Relaxed point defects in Ag2CdGeSe4 (I-4)

Each is one defect in a periodic cell, named by the atoms that it adds and removes. Nearby atoms may have rearranged, and its site needn't be the most stable one. Unless it was free, the lattice is the bulk crystal's, which may come from another functional.

One Ag vacancy (Ag15Cd8Ge8Se32), relaxed in r2SCAN+rVV10:
63
Lattice="-12.0615 0 0 0 -12.0615 0 18.0922 18.0922 11.4508" pbc="T T T"
Ge -9.064 -9.05 0.047
Ge -2.997 -9.042 0.047
Ge -9.082 -3.022 0.023
Ge -2.979 -3.009 0.023
Ag -0.107 -6.198 0.147
Ag 0.107 0.168 0.147
Se -7.619 -7.642 1.327
Se 1.601 -4.441 1.346
Se -1.601 -1.59 1.346
Se -4.442 1.611 1.327
Se -4.37 -4.401 1.37
Se -7.691 -1.63 1.37
Se -1.529 -7.938 1.535
Se 1.529 1.907 1.535
Cd -2.91 -6.099 2.8
Cd 2.91 0.069 2.8
Cd 2.947 -6.136 2.926
Ag -6.031 -3.015 2.863
Ag 0 -3.015 2.851
Cd -2.947 0.106 2.926
Ag -6.031 3.015 2.874
Se -1.108 1.487 4.191
Se 1.108 4.544 4.191
Se 4.645 -4.676 4.355
Se -1.404 -4.604 4.398
Se -4.645 -1.355 4.355
Se 1.404 -1.427 4.398
Se 4.605 1.415 4.38
Se -4.605 4.616 4.38
Ag -2.848 2.908 5.578
Ag 2.848 3.123 5.578
Ag 9.01 -2.993 5.735
Ge -0.004 0.018 5.678
Ge 6.024 0.036 5.703
Ge 0.004 6.013 5.678
Ge 6.037 5.994 5.703
Ag 3.051 9.024 5.735
Se 7.46 1.43 7.007
Se 4.602 4.601 7.007
Se 1.419 1.369 7.053
Se 10.643 4.662 7.053
Se 1.402 7.382 7.059
Se 7.407 7.393 7.07
Se 4.655 10.699 7.07
Se 10.66 10.71 7.059
Cd 6.031 3.015 8.588
Cd 12.061 3.015 8.553
Ag 3.044 6.003 8.572
Ag 9.019 6.003 8.604
Cd 6.031 9.046 8.623
Cd 12.061 9.046 8.588
Ag 3.043 12.09 8.604
Ag 9.018 12.089 8.572
Se 13.715 4.391 10.106
Se 4.384 7.627 10.123
Se 10.397 7.644 10.117
Se 13.726 10.448 10.117
Se 7.677 10.465 10.123
Se 10.408 13.701 10.106
Se 7.616 4.444 10.169
Se 4.445 13.648 10.169
Ag 12.083 12.097 11.441
Ag 12.039 18.057 11.441
